Relaxed surfaces of Ni12Pd4B (Cmcm)

Miller indices refer to the conventional cell with roughly a = 2.6 Å, b = 8.5 Å, c = 35.5 Å. A slab's termination, or an adsorbate's site, needn't be the most stable one. Unless it was free, the lattice is the bulk crystal's, which may come from another functional.

A (001) slab (4 B, 48 Ni and 16 Pd atoms, net moment 0.1 μB), relaxed in r2SCAN with the first 52 atoms held:
68
Lattice="2.619 0 0 0 8.454 0 0 0 49.416" pbc="T T F"
Pd 1.31 0.425 11.442
Pd 0 4.652 11.442
Ni 0 2.35 12.58
Ni 1.31 6.577 12.58
Ni 0 0 13.599
Ni 1.31 4.227 13.599
Ni 1.31 1.877 14.618
Ni 0 6.104 14.618
Pd 0 3.802 15.756
Pd 1.31 8.029 15.756
Ni 0 1.5 16.869
Ni 1.31 5.727 16.869
Ni 1.31 3.376 17.912
Ni 0 7.603 17.912
Ni 1.31 1.039 18.899
Ni 0 5.266 18.899
Pd 0 2.945 20.058
Pd 1.31 7.172 20.058
Ni 0 0.673 21.15
Ni 1.31 4.9 21.15
Ni 1.31 2.522 22.383
B 0 4.05 22.383
Ni 0 6.749 22.383
B 1.31 8.277 22.383
Ni 0 0.673 23.616
Ni 1.31 4.9 23.616
Pd 0 2.945 24.708
Pd 1.31 7.172 24.708
Ni 1.31 1.039 25.867
Ni 0 5.266 25.867
Ni 1.31 3.376 26.854
Ni 0 7.603 26.854
Ni 0 1.5 27.897
Ni 1.31 5.727 27.897
Pd 0 3.802 29.01
Pd 1.31 8.029 29.01
Ni 1.31 1.877 30.148
Ni 0 6.104 30.148
Ni 0 0 31.167
Ni 1.31 4.227 31.167
Ni 0 2.35 32.186
Ni 1.31 6.577 32.186
Pd 1.31 0.425 33.324
Pd 0 4.652 33.324
Ni 1.31 2.727 34.437
Ni 0 6.954 34.437
Ni 0 0.851 35.48
Ni 1.31 5.078 35.48
Ni 0 3.188 36.467
Ni 1.31 7.415 36.467
Pd 1.31 1.282 37.626
Pd 0 5.509 37.626
Pd 0 5.523 7.189
Ni 0 3.18 8.398
Ni 1.31 7.415 8.359
Ni 0 0.851 9.213
Ni 1.31 5.058 9.289
Ni 1.31 2.687 10.349
Ni 0 6.954 10.356
Ni 1.31 3.55 38.704
Ni 0 7.792 38.77
Ni 0 1.664 39.892
Ni 1.31 5.863 39.934
B 0 4.37 40.016
B 1.31 0.082 40.143
Ni 1.31 3.462 41.131
Ni 0 7.507 41.226
Pd 1.31 1.107 42.104

A (001) slab (2 B, 24 Ni and 8 Pd atoms, net moment 0.2 μB), relaxed in r2SCAN with the first 25 atoms held:
34
Lattice="2.619 0 0 1.3095 4.227 0 0 0 48.3238" pbc="T T F"
Pd 1.31 0.425 11.442
Ni 2.619 2.35 12.58
Ni 0 0 13.599
Ni 1.31 1.877 14.618
Pd 2.619 3.802 15.756
Ni 2.619 1.5 16.869
Ni 1.31 3.376 17.912
Ni 1.31 1.039 18.899
Pd 2.619 2.945 20.058
Ni 2.619 0.673 21.15
Ni 1.31 2.522 22.383
B 2.619 4.05 22.383
Ni 2.619 0.673 23.616
Pd 2.619 2.945 24.708
Ni 1.31 1.039 25.867
Ni 1.31 3.376 26.854
Ni 2.619 1.5 27.897
Pd 2.619 3.802 29.01
Ni 1.31 1.877 30.148
Ni 0 0 31.167
Ni 2.619 2.35 32.186
Pd 1.31 0.425 33.324
Ni 1.31 2.727 34.437
Ni 2.619 0.851 35.48
Ni 2.619 3.188 36.467
Pd 1.31 1.3 7.15
Ni 2.619 3.171 8.326
Ni 2.619 0.837 9.267
Ni 1.31 2.72 10.351
Pd 1.31 1.285 37.625
Ni 1.31 3.556 38.705
B 1.31 0.191 39.998
Ni 2.619 1.698 39.956
Ni 1.31 3.491 41.103
